Relaxed surfaces of Nb29S4Se6 (C2/m)

Miller indices refer to the conventional cell with roughly a = 31.6 Å, b = 3.4 Å, c = 14.2 Å, beta = 103.7°. A slab's termination, or an adsorbate's site, needn't be the most stable one. Unless it was free, the lattice is the bulk crystal's, which may come from another functional.

A (001) slab (29 Nb, 4 S and 6 Se atoms), relaxed in r2SCAN:
39
Lattice="3.3591 0 0 1.6796 15.7993 0 0 0 28.5245" pbc="T T F"
Se 3.358 12.413 7.356
Nb 1.678 10.642 8.348
S 3.358 15.6 8.531
Nb 1.678 13.768 9
Se 3.358 8.825 9.308
Se 1.679 3.018 9.414
Nb 3.358 1.037 9.982
Nb 3.358 11.638 10.179
S 1.679 6.075 10.808
Nb 3.358 4.208 11.126
Nb 3.358 14.793 11.115
Nb 1.678 9.587 11.274
Nb 1.68 2.158 12.159
Nb 3.358 7.403 12.174
Nb 1.678 12.765 12.188
Nb 3.359 0.088 13.147
Nb 1.679 5.292 13.305
Nb 3.359 10.593 13.287
Nb 3.359 13.758 14.235
Nb 3.359 3.191 14.262
Nb 1.68 8.424 14.29
Nb 1.68 1.09 15.219
Nb 1.68 11.589 15.238
Nb 3.359 6.294 15.378
Nb 3.36 9.417 16.336
Nb 1.679 4.224 16.365
Nb 1.68 14.779 16.35
Nb 3.36 12.595 17.25
Nb 3.36 2.175 17.398
Nb 1.681 7.389 17.409
S 1.68 0.307 17.717
Nb 1.681 10.544 18.346
Nb 3.36 5.345 18.543
Se 1.68 3.364 19.111
Se 1.681 13.357 19.217
Nb 3.36 8.414 19.524
S 1.681 6.582 19.994
Nb 3.361 11.539 20.176
Se 1.681 9.769 21.169

A (201) slab (58 Nb, 8 S and 12 Se atoms), relaxed in r2SCAN:
78
Lattice="3.3591 0 0 1.6796 23.5463 0 0 0 33.1707" pbc="T T F"
S 1.68 22.085 7.343
Nb 1.68 0.322 8.038
Se 1.68 18.698 7.972
Nb 3.359 5.196 8.178
Nb 3.359 20.646 8.651
Nb 3.359 2.324 9
Nb 1.68 7.186 8.982
S 1.68 15.558 9.244
Nb 3.359 17.422 9.637
Nb 1.68 22.745 9.928
Se 3.359 9.037 9.998
Nb 1.68 4.277 10.132
Se 1.68 12.291 10.158
Nb 3.359 14.313 10.731
Nb 1.68 19.511 10.726
Nb 1.68 1.161 11.106
Nb 3.359 6.384 11.064
Nb 3.359 11.061 11.81
Nb 1.68 16.336 11.803
Nb 3.359 21.516 11.878
Nb 1.68 8.553 12.027
Nb 3.359 3.208 12.138
Nb 3.359 18.375 12.772
Nb 1.68 13.197 12.883
Nb 3.359 0.019 13.074
Nb 1.68 5.34 13.221
Se 3.359 7.352 13.735
Se 1.68 10.524 13.812
Nb 3.359 15.279 13.892
Nb 1.68 20.362 13.874
Nb 1.68 2.224 14.201
S 3.359 4.078 14.651
Nb 3.359 12.19 14.988
Nb 1.68 17.262 14.952
Nb 3.359 22.479 15.064
Se 3.359 0.872 15.782
Nb 3.359 19.293 15.954
Nb 1.68 14.249 16.069
S 1.68 21.095 16.415
S 3.359 9.378 16.756
Nb 3.359 16.224 17.102
Nb 1.68 11.18 17.217
Se 3.359 6.055 17.389
Nb 1.68 7.994 18.106
Nb 3.359 13.211 18.218
Nb 1.68 18.283 18.182
S 3.359 2.848 18.52
Nb 1.68 4.702 18.97
Nb 3.359 10.111 19.297
Nb 1.68 15.194 19.279
Se 3.359 19.949 19.358
Se 1.68 23.121 19.435
Nb 1.68 1.587 19.95
Nb 3.359 6.908 20.097
Nb 3.359 17.276 20.287
Nb 1.68 12.098 20.398
Nb 3.359 3.719 21.033
Nb 3.359 21.92 21.144
Nb 1.68 8.957 21.292
Nb 3.359 14.137 21.368
Nb 1.68 19.411 21.36
Nb 3.359 0.543 22.107
Nb 1.68 5.766 22.064
Nb 3.359 10.962 22.445
Nb 1.68 16.159 22.44
Nb 1.68 2.649 23.039
Se 3.359 18.182 23.013
Nb 3.359 7.728 23.243
Se 1.68 21.436 23.172
Nb 1.68 13.051 23.533
S 3.359 14.915 23.927
Nb 3.359 4.603 24.171
Nb 3.359 23.287 24.189
Nb 1.68 9.827 24.52
Nb 3.359 1.731 24.993
Nb 1.68 6.605 25.133
Se 3.359 11.775 25.199
S 3.359 8.388 25.827

A (71-1) slab (116 Nb, 16 S and 24 Se atoms), relaxed in r2SCAN:
156
Lattice="14.6716 0 0 -6.1284 18.716 0 0 0 26.8185" pbc="T T F"
S 4.421 5.591 7.537
Nb 4.712 3.071 7.702
Nb 2.423 1.453 8.193
Se 2.274 9.701 8.17
Nb 2.424 4.235 8.297
Nb 2.697 7.114 8.527
Se 3.72 15.348 8.629
Se 0.421 17.382 8.611
Nb -0.151 2.452 8.687
Nb 8.635 18.345 8.701
Nb 0.043 5.441 8.919
Nb 5.838 16.834 8.938
Nb 12.023 0.636 9.013
Nb 0.197 8.304 9.022
S -0.037 13.636 8.993
S 10.234 5.35 9.08
Nb 12.008 3.542 9.279
Nb 0.457 11.224 9.26
Se 6.659 3.71 9.437
Nb 12.358 6.545 9.367
Nb 2.96 17.709 9.367
Nb 6.9 1.106 9.472
Se 9.542 1.551 9.542
Nb -2.149 9.505 9.619
Nb -1.935 18.255 9.6
Se 7.813 9.301 9.666
Nb -2.074 12.427 9.71
Nb 9.906 7.73 9.881
Nb -1.66 15.346 9.875
Nb 10.07 10.657 9.999
Nb 4.306 2.275 10.095
Nb 4.542 5.179 10.135
Nb 10.216 13.475 10.239
Nb -4.266 16.376 10.281
S 4.165 7.68 10.449
Nb 1.7 0.494 10.609
Nb 7.54 11.758 10.571
Nb 7.711 14.663 10.608
Nb 1.751 3.331 10.74
S 5.589 13.256 10.665
Nb 1.924 6.212 10.876
Nb 7.616 17.39 10.946
Nb 2.194 9.151 10.996
Nb 13.757 1.48 11.073
Nb 4.805 15.555 11.065
Nb -0.835 4.392 11.235
Se 2.037 11.801 11.258
Nb 4.862 18.434 11.395
Nb -0.61 7.318 11.458
Nb 11.125 2.498 11.608
Nb -0.421 10.249 11.599
Se 5.749 0.307 11.652
Nb 11.176 5.409 11.667
Nb -0.16 13.209 11.668
Se 2.499 16.866 11.727
Nb 8.364 0.808 11.945
Nb 11.51 8.422 11.93
Nb 6.241 2.994 12.042
S -0.59 15.625 12.038
S 9.282 7.007 12.133
Nb -2.985 11.335 12.142
Se 6.039 5.647 12.315
Nb 8.848 9.486 12.346
Nb -2.828 14.235 12.263
Se 8.81 3.417 12.403
Nb -2.558 17.17 12.408
Nb 3.501 1.331 12.564
Nb 9.086 12.398 12.608
Nb 3.678 4.155 12.728
Se 6.631 10.837 12.846
Nb 9.256 15.281 12.77
Nb 3.839 7.043 12.901
Nb -5.248 18.15 13.011
Nb 6.404 13.481 13.081
Nb 0.908 2.336 13.168
S 3.384 9.503 13.232
Nb 1.089 5.236 13.307
Nb 6.632 16.338 13.319
Nb 12.838 0.472 13.512
Nb 1.166 8.086 13.5
S 4.414 14.921 13.587
Nb 13.019 3.372 13.651
Nb 1.394 10.943 13.737
Nb -1.625 6.274 13.807
Nb 3.959 17.381 13.917
Nb -1.458 9.143 14.049
Se 1.167 13.587 13.972
Nb 10.249 1.553 14.09
Nb -1.287 12.026 14.21
Nb 10.426 4.377 14.255
Se 5.116 2.291 14.416
Nb 10.357 7.254 14.41
Se 7.888 0.061 14.504
Nb -1.05 14.938 14.472
Nb 10.626 10.189 14.556
Nb -3.888 13.089 14.676
S -1.484 17.417 14.686
Nb 7.686 2.714 14.776
S 8.388 8.799 14.78
Nb 5.563 4.9 14.873
Nb -3.711 16.002 14.889
Se 5.299 7.558 15.091
Nb 2.751 0.299 15.152
Nb 2.802 3.21 15.21
Se 8.178 5.401 15.167
Nb 7.959 11.215 15.151
Nb 8.22 14.175 15.22
Nb 2.937 5.99 15.423
Nb 8.409 17.106 15.36
Nb 0.091 1.316 15.583
Se 5.761 12.623 15.561
Nb 0.17 4.228 15.745
Nb 2.993 8.869 15.753
Nb 5.605 15.273 15.823
Nb 0.183 7.034 15.873
Nb 5.875 18.211 15.943
Nb 12.176 2.377 16.079
Nb 12.227 5.214 16.21
Nb 0.088 9.761 16.21
S 2.21 11.168 16.154
Nb 0.258 12.666 16.247
S 3.634 16.744 16.37
Nb -2.607 8.048 16.538
Nb -2.417 10.949 16.58
Nb 9.384 0.529 16.684
Nb 9.621 3.433 16.724
Nb -2.272 13.767 16.819
Nb 9.458 9.078 16.943
Nb -2.108 16.694 16.938
Nb 9.873 11.997 17.108
Nb 9.733 6.168 17.219
Nb -4.724 14.919 17.199
Se -0.014 15.123 17.153
Se 4.385 4.157 17.277
Nb 7.026 4.602 17.347
Se 7.268 1.998 17.382
Nb 1.919 2.166 17.539
Nb 4.838 6.715 17.451
Nb -4.56 17.879 17.451
Nb 7.341 13.2 17.559
S 3.692 0.358 17.738
Nb 1.904 5.072 17.806
S 7.836 10.787 17.825
Nb 7.602 16.12 17.796
Nb 13.883 0.267 17.9
Nb 1.96 7.59 17.881
Nb -0.594 3.256 18.132
Nb -0.837 6.079 18.118
Se 7.377 7.042 18.208
Se 4.078 9.076 18.189
Nb 5.102 17.31 18.291
Nb 11.503 1.472 18.522
Nb 11.503 4.255 18.626
Se 5.524 14.723 18.648
Nb 9.214 2.637 19.116
S 9.506 0.117 19.281

A (510) slab (116 Nb, 16 S and 24 Se atoms), relaxed in r2SCAN:
156
Lattice="14.2818 0 0 -3.5303 17.5408 0 0 0 26.5112" pbc="T T F"
Se -1.392 11.039 7.49
Nb 8.858 1.467 7.633
Se 2.17 4.582 7.737
Nb 12.416 8.391 7.764
Nb 8.435 12.437 7.9
Nb 1.483 1.991 7.963
Nb 11.886 5.663 8.016
Se 6.986 3.399 8.077
Nb 4.804 16.315 8.051
S 4.949 13.783 8.206
Nb 8.135 9.721 8.303
Nb -2.636 16.867 8.261
Nb 11.409 3.164 8.407
S 8.132 7.178 8.47
Nb 0.701 9.774 8.472
Nb 4.387 3.312 8.599
S -1.136 14.826 8.646
Nb 10.907 0.296 8.677
Nb 0.28 7.136 8.668
Nb 10.723 14.205 8.652
Se 3.675 0.864 8.858
Nb 10.63 11.138 8.88
S 2.575 8.288 8.977
Nb -0.157 4.41 9.142
Nb 6.984 15.018 9.101
Nb 6.368 1.097 9.174
Nb 10.288 8.221 9.33
Nb 6.276 12.12 9.436
Nb 13.583 1.736 9.531
Se 2.632 16.047 9.527
Nb 9.629 5.464 9.564
Nb -0.949 12.584 9.642
Se 6.007 9.51 9.812
Nb 9.072 2.698 9.925
Nb 9.542 16.536 9.904
Nb 2.548 6.039 9.983
Nb -1.339 9.745 10.094
Nb 2.15 3.189 10.266
Nb 8.931 13.58 10.37
Nb 5.081 17.417 10.385
Nb 12.464 6.939 10.502
Se 1.121 11.233 10.582
Nb 1.641 0.451 10.67
Nb 8.47 10.754 10.659
Nb 4.461 14.529 10.722
Se 4.61 4.571 10.796
Nb 11.904 4.186 10.894
Nb 7.877 7.896 10.945
Nb -2.4 15.166 10.949
Nb 11.391 1.445 11.231
Nb 1.126 8.558 11.16
S 4.472 12.06 11.308
Nb 4.421 1.915 11.355
Nb 11.24 12.314 11.37
Se 7.056 2.019 11.492
S 8.014 5.454 11.514
Nb 7.295 16.151 11.617
Nb 0.466 5.693 11.653
Nb 10.759 9.493 11.834
Nb 6.734 13.303 11.946
S -0.791 13.527 11.992
Se 0.128 16.985 12.029
Nb 2.745 17.061 12.033
Nb -0.055 2.923 12.062
Nb 10.246 6.697 12.207
S 2.765 6.972 12.276
Nb 6.113 10.393 12.35
Nb 13.644 0.119 12.442
Nb 9.649 3.891 12.573
Nb -0.67 11.059 12.612
Se 2.588 14.484 12.643
Nb 2.773 4.475 12.842
Nb 9.582 14.857 12.794
Nb 9.096 1.041 12.889
Se 5.991 7.802 12.854
Nb -1.218 8.241 12.993
Nb 8.977 11.951 13.136
Nb 2.211 1.621 13.224
Nb 5.011 15.77 13.287
Nb 12.526 5.44 13.375
Nb 8.44 9.15 13.518
Nb -1.875 16.35 13.622
Nb 11.921 2.534 13.717
Se 1.23 9.589 13.657
Nb 4.448 12.916 13.67
Se 4.633 2.907 13.869
Nb 7.891 6.332 13.9
Nb -2.428 13.5 13.938
Nb 7.859 17.273 14.069
Nb 1.108 6.998 14.161
S 4.456 10.419 14.235
Nb 11.257 10.695 14.304
Nb 7.276 14.469 14.449
Nb 4.476 0.33 14.478
Se 7.093 0.407 14.483
S 8.013 3.864 14.519
Nb 0.487 4.089 14.565
Nb 10.744 7.899 14.677
Nb -0.074 1.24 14.894
Nb 6.756 11.698 14.858
S -0.793 11.937 14.997
Se 0.166 15.373 15.019
Nb 10.263 5.077 15.141
S 2.749 5.331 15.203
Nb 2.801 15.476 15.156
Nb 10.112 15.946 15.281
Nb 6.095 8.833 15.351
Nb 9.621 2.225 15.562
Nb -0.656 9.495 15.566
Nb 9.599 13.205 15.618
Se 2.611 12.82 15.715
Nb 2.761 2.862 15.789
Nb 5.58 16.941 15.842
Se 6.1 6.158 15.929
Nb -1.249 6.637 15.853
Nb 9.039 10.452 16.009
Nb 12.572 3.812 16.142
Nb -1.391 17.515 16.126
Nb 5.071 14.203 16.246
Nb 8.56 7.646 16.417
Nb 4.673 11.352 16.528
Nb 11.961 0.856 16.607
Nb -1.851 14.693 16.587
Se 1.215 7.882 16.699
Nb 8.17 4.807 16.869
Nb 11.874 11.928 16.948
Se 4.589 1.344 16.984
Nb 7.92 15.655 16.98
Nb 0.945 5.271 17.075
Nb 11.215 9.17 17.181
Nb 0.853 16.294 17.338
Nb 0.237 2.373 17.41
Nb 7.378 12.982 17.369
S 4.646 9.103 17.534
Nb 10.873 6.253 17.631
Se 3.546 16.528 17.653
Nb 6.941 10.255 17.843
Nb 10.596 17.096 17.834
S 8.357 2.565 17.865
Nb 10.78 3.187 17.859
Nb 2.834 14.08 17.912
Nb 6.52 7.617 18.039
S -0.911 10.213 18.042
Nb 10.094 14.228 18.104
Nb 9.857 0.525 18.25
Nb -0.914 7.67 18.208
S 2.272 3.608 18.305
Se 0.236 13.992 18.435
Nb 2.417 1.076 18.46
Nb 9.617 11.729 18.495
Nb 5.738 15.4 18.548
Nb 13.068 4.954 18.611
Nb 9.087 9 18.747
Se 5.051 12.809 18.774
Nb -1.637 15.924 18.878
Se 8.614 6.352 19.021

A (71-2) slab (116 Nb, 16 S and 24 Se atoms), relaxed in r2SCAN:
156
Lattice="15.7831 0 0 7.5841 17.9059 0 0 0 25.5004" pbc="T T F"
Se 7.937 5.143 7.243
Nb 5.744 3.724 7.531
Se 6.244 1.149 7.715
Nb 16.809 2.458 7.972
Nb 14.136 3.156 8.019
Nb 3.352 4.565 7.958
S 11.602 7.432 8.006
S 4.881 8.808 7.953
Nb 8.344 2.704 8.127
Se 11.41 3.37 8.139
Nb 16.381 5.115 8.122
Nb 5.76 6.501 8.075
Nb 18.77 7.195 8.259
Nb 13.622 5.901 8.369
Se 17.897 12.501 8.356
Se 8.604 10.98 8.453
Nb 16.139 8.024 8.567
Nb 13.54 8.793 8.674
Nb 18.594 9.986 8.715
Nb 15.891 10.811 8.807
Nb 10.83 9.656 8.857
S 14.974 15.996 9.017
Nb 13.3 11.666 9.094
S 21.637 14.727 9.128
Nb 10.631 12.537 9.15
Nb 15.711 13.662 9.19
Nb 12.977 14.525 9.297
Nb 7.916 13.355 9.374
Nb 10.399 15.339 9.566
Nb 7.814 16.225 9.599
Nb 12.945 17.387 9.612
Se 10.735 0.099 9.698
Nb 2.631 0.366 9.792
Nb 5.084 2.466 9.772
Nb 7.614 4.469 9.836
Nb 15.548 1.09 9.941
Nb 20.762 16.908 9.911
Nb 12.802 1.821 10.026
Nb 2.297 3.162 10.165
Nb 4.794 5.293 10.225
Nb 9.987 2.609 10.307
Nb 15.32 3.887 10.323
Se 7.009 7.1 10.305
Nb 12.49 4.537 10.377
Nb 17.804 5.992 10.5
Nb 4.605 8.178 10.55
Nb 15 6.711 10.65
Nb 12.145 7.41 10.714
Se 9.963 5.236 10.813
Nb 17.553 8.826 10.84
S 19.627 10.552 10.897
S 10.014 8.741 10.974
Nb 14.815 9.59 11.042
Nb 12.085 10.375 11.145
Nb 17.44 11.745 11.09
Nb 9.252 11.128 11.24
Nb 14.631 12.499 11.335
Se 16.896 14.318 11.422
Se 6.845 12.184 11.454
Nb 11.877 13.266 11.515
Nb 14.505 15.451 11.572
Nb 9.108 14.013 11.659
Nb 6.287 14.764 11.748
Nb 11.659 16.126 11.824
Se 6.234 3.468 11.864
S 13.734 17.798 11.901
S 19.873 15.963 12.024
Nb 8.948 16.907 11.974
Nb 3.963 1.112 12.132
Nb 21.956 17.664 12.138
Nb 11.501 0.446 12.273
Nb 1.164 1.86 12.346
Se 9.072 1.495 12.483
Nb 14.098 2.595 12.477
Nb 3.67 4.018 12.451
Nb 6.155 6.078 12.637
Nb 11.31 3.321 12.657
Nb 16.665 4.712 12.674
Nb 13.851 5.44 12.827
Nb 3.423 6.83 12.844
Nb 8.578 4.073 12.864
Nb 11.063 6.134 13.05
Nb 16.419 7.557 13.023
Se 5.661 8.657 13.017
Nb 13.57 8.291 13.155
Nb 19.015 9.706 13.228
Nb 10.77 9.039 13.368
Nb 16.145 10.393 13.363
Nb 13.37 11.15 13.526
S 18.228 12.095 13.477
Se 8.499 6.683 13.636
S 8.583 10.26 13.599
Nb 10.659 11.932 13.677
Nb 16.03 13.293 13.752
Nb 13.21 14.044 13.842
Nb 7.812 12.606 13.929
Nb 10.441 14.792 13.985
Se 15.472 15.873 14.046
Se 21.204 13.74 14.079
Nb 7.687 15.559 14.165
Nb 13.065 16.93 14.261
Nb 20.661 16.313 14.411
Nb 10.233 17.682 14.355
Nb 15.702 0.562 14.459
S 4.719 1.411 14.526
S 18.473 17.505 14.603
Nb 12.963 1.325 14.66
Se 4.771 4.916 14.687
Nb 2.589 2.742 14.786
Nb 15.516 3.44 14.851
Nb 10.129 1.973 14.95
Nb 12.712 4.16 15
Nb 18.027 5.615 15.123
Se 7.724 3.052 15.195
Nb 15.197 6.265 15.177
Nb 4.746 7.542 15.193
Nb 9.939 4.858 15.276
Nb 12.436 6.989 15.335
Nb 17.714 8.331 15.475
Nb 14.968 9.062 15.559
Nb 17.339 11.149 15.59
Nb 7.12 5.683 15.665
Nb 9.649 7.686 15.728
Nb 12.103 9.785 15.708
Se 19.781 10.053 15.802
Nb 9.372 10.67 15.888
Nb 14.503 11.832 15.901
Nb 11.919 12.719 15.934
Nb 14.401 14.703 16.126
Nb 9.34 13.533 16.203
Nb 6.607 14.396 16.311
S 16.464 13.33 16.372
Nb 11.686 15.521 16.35
Nb 9.018 16.392 16.406
S 7.343 12.062 16.483
Nb 3.904 0.495 16.644
Nb 22.209 17.247 16.694
Nb 11.923 0.166 16.785
Nb 1.194 1.358 16.827
Nb 14.377 2.128 16.934
Se 13.713 17.078 17.047
Nb 16.894 4.25 17.132
Se 20.204 15.556 17.145
Nb 11.746 2.956 17.241
Nb 8.973 3.65 17.425
Nb 14.136 5.037 17.379
Se 3.323 6.781 17.361
Nb 6.389 7.447 17.373
S 9.852 1.344 17.548
S 3.132 2.72 17.494
Nb 11.381 5.587 17.543
Nb 16.381 6.995 17.481
Nb 13.708 7.693 17.528
Se 8.489 9.002 17.786
Nb 8.989 6.428 17.969
Se 6.797 5.008 18.258

A (71-3) slab (145 Nb, 20 S and 30 Se atoms), relaxed in r2SCAN:
195
Lattice="17.4792 0 0 7.8165 17.1603 0 0 0 27.5171" pbc="T T F"
Se 5.116 10.164 7.33
S 22.191 14.093 7.479
Nb 7.733 10.011 7.628
Se 11.064 0.223 7.658
Nb 10.393 9.44 7.958
Nb 6.767 12.661 8.048
S 7.947 3.685 8.218
Nb 9.634 12.126 8.167
Nb 14.923 11.164 8.263
Nb 21.12 16.182 8.348
Se 4.322 6.607 8.432
Se 15.754 8.677 8.417
Nb 12.402 11.753 8.382
Se 16.972 12.783 8.43
Nb 23.901 15.499 8.543
Nb 10.055 2.441 8.666
Nb 12.817 1.825 8.804
Nb 11.742 14.353 8.815
Nb 9.062 14.963 8.754
S 13.527 16.108 8.872
Nb 6.742 5.699 9.012
Nb 14.588 13.88 8.986
Nb 15.516 1.138 9.084
Se 2.601 2.383 9.146
Nb 9.655 5.281 9.081
Nb 20.884 8.985 9.127
Nb 0.719 0.505 9.15
Nb 17.653 10.356 9.166
Nb 6.089 8.461 9.299
Nb 12.262 4.558 9.35
Nb 11.279 17.076 9.424
Nb 14.893 3.937 9.454
S 16.779 5.545 9.517
Nb 8.845 7.883 9.587
Nb 17.692 3.273 9.687
Se 20.247 11.467 9.727
Nb 11.793 7.41 9.78
Nb 5.498 11.132 9.826
Nb 14.588 6.765 9.925
Nb 8.362 10.641 10.124
Nb 13.984 9.669 10.248
Nb 22.338 13.892 10.21
S 20.062 15.011 10.217
Nb 11.145 10.14 10.322
Se 8.752 1.019 10.428
Nb 11.251 0.139 10.514
Nb 7.737 13.399 10.567
S 5.576 4.465 10.825
Nb 10.579 12.905 10.792
Nb 7.926 3.514 10.889
Se 19.494 7.683 10.943
Nb 16.289 11.863 10.882
Nb 13.413 12.42 10.873
Nb 21.942 16.78 10.859
Nb 4.539 6.758 11.142
Nb 24.731 16.199 11.134
Nb 10.794 2.974 11.156
Nb 12.926 15.243 11.34
Nb 10.043 15.668 11.283
Nb 13.608 2.434 11.414
Se 15.438 14.38 11.413
Nb 7.479 6.31 11.456
Nb 16.411 1.88 11.571
Nb 18.738 10.178 11.566
Nb 1.814 1.36 11.743
Nb 10.308 5.777 11.696
Nb 21.553 9.585 11.682
S 4.112 0.374 11.774
Nb 13.08 5.226 11.85
Nb 15.973 4.788 11.961
Nb 6.911 9.068 11.995
Se 18.469 3.857 12.102
Nb 9.784 8.544 12.213
Nb 21.018 12.337 12.234
S 14.962 7.031 12.337
Nb 12.665 8.058 12.34
Se 18.374 12.711 12.322
Nb 6.391 11.882 12.47
Se 14.733 10.558 12.578
Nb 9.213 11.35 12.697
Nb 20.46 15.179 12.718
S 18.184 16.265 12.668
Nb 12.068 10.873 12.807
Se 6.813 2.199 12.946
Nb 23.325 14.659 12.952
Nb 9.311 1.35 13.053
Nb 8.726 14.173 13.219
Nb 12.21 0.86 13.263
Nb 5.936 4.668 13.319
S 3.622 5.667 13.254
Nb 11.544 13.624 13.36
Nb 15.038 0.355 13.476
Nb 14.357 13.095 13.502
Nb 8.821 4.135 13.552
Nb 20.123 7.948 13.601
Se 17.61 8.843 13.557
Nb 8.189 16.936 13.685
Nb 11.669 3.633 13.759
Nb 5.487 7.49 13.832
Nb 11.033 16.477 13.916
Nb 14.518 3.131 13.965
Nb 8.301 6.91 14.041
Nb 16.798 11.331 14.015
Se 13.545 15.582 13.96
Nb 17.402 2.597 14.199
Nb 19.611 10.801 14.157
S 2.237 1.599 14.263
Nb 11.129 6.405 14.254
Nb 4.95 10.253 14.298
Nb 14.027 5.916 14.464
Se 16.525 5.067 14.571
Nb 7.83 9.766 14.565
Nb 19.088 13.553 14.71
S 12.971 8.161 14.849
Nb 10.695 9.247 14.799
Nb 21.942 13.076 14.82
Se 16.422 13.868 14.939
Nb 7.285 12.544 15.047
S 8.377 0.235 15.181
Se 12.781 11.715 15.195
Nb 18.49 16.368 15.177
Nb 10.137 12.089 15.283
Nb 21.371 15.882 15.304
Se 4.87 3.409 15.415
Nb 24.244 15.357 15.522
Nb 7.366 2.478 15.557
Nb 10.258 2.04 15.667
S 19.226 6.891 15.743
Nb 13.03 1.488 15.821
Nb 4.045 5.906 15.774
Nb 9.602 14.84 15.835
Nb 6.928 5.386 15.946
Nb 12.417 14.248 15.951
Nb 15.86 0.955 16.061
Nb 9.73 4.832 16.103
Se 15.717 10.046 16.104
Nb 21.113 8.758 16.234
Nb 18.229 9.182 16.177
Nb 1.32 0.508 16.375
Nb 12.545 4.291 16.361
Nb 6.424 8.227 16.383
Nb 15.412 3.752 16.628
Nb 17.743 12.005 16.644
Nb 14.866 12.563 16.635
Se 11.661 16.743 16.574
S 17.763 2.8 16.692
Nb 9.213 7.646 16.658
Nb 20.576 11.521 16.725
Nb 12.087 7.127 17.003
Nb 5.938 11.027 16.95
Se 14.587 6.246 17.089
Nb 20.01 14.286 17.195
S 11.093 9.414 17.3
Nb 8.817 10.533 17.307
Nb 17.171 14.757 17.269
Nb 22.793 13.785 17.393
Nb 8.751 0.501 17.592
Nb 8.178 13.294 17.691
Nb 19.362 17.015 17.737
Nb 5.647 3.993 17.83
Se 10.908 12.959 17.79
Nb 22.31 16.543 17.93
S 6.559 1.72 18
Nb 8.445 3.328 18.063
Nb 19.876 7.35 18.093
Nb 11.077 2.707 18.167
Nb 7.587 15.965 18.218
Nb 13.683 1.984 18.437
Se 3.258 4.883 18.371
Nb 7.822 6.128 18.433
Nb 5.141 6.76 18.367
Nb 13.502 14.07 18.351
Nb 10.271 15.441 18.39
Nb 16.597 1.567 18.506
Nb 16.567 10.546 18.532
S 17.628 8.318 18.645
Nb 10.521 5.441 18.713
Nb 19.413 10.073 18.702
Nb 4.614 9.463 18.763
Nb 13.284 4.825 18.851
Nb 7.254 8.927 18.974
Se 1.538 0.659 19.085
Se 14.183 11.643 19.087
Nb 18.753 12.673 19.135
Se 15.401 15.748 19.1
Nb 10.035 8.244 19.169
S 15.392 3.58 19.299
Nb 16.232 13.262 19.254
Nb 21.521 12.299 19.351
Nb 6.909 11.765 19.469
Nb 20.762 14.986 19.559
Se 12.275 7.042 19.859
Nb 23.422 14.415 19.889
S 8.964 10.332 20.038
Se 8.56 14.261 20.187
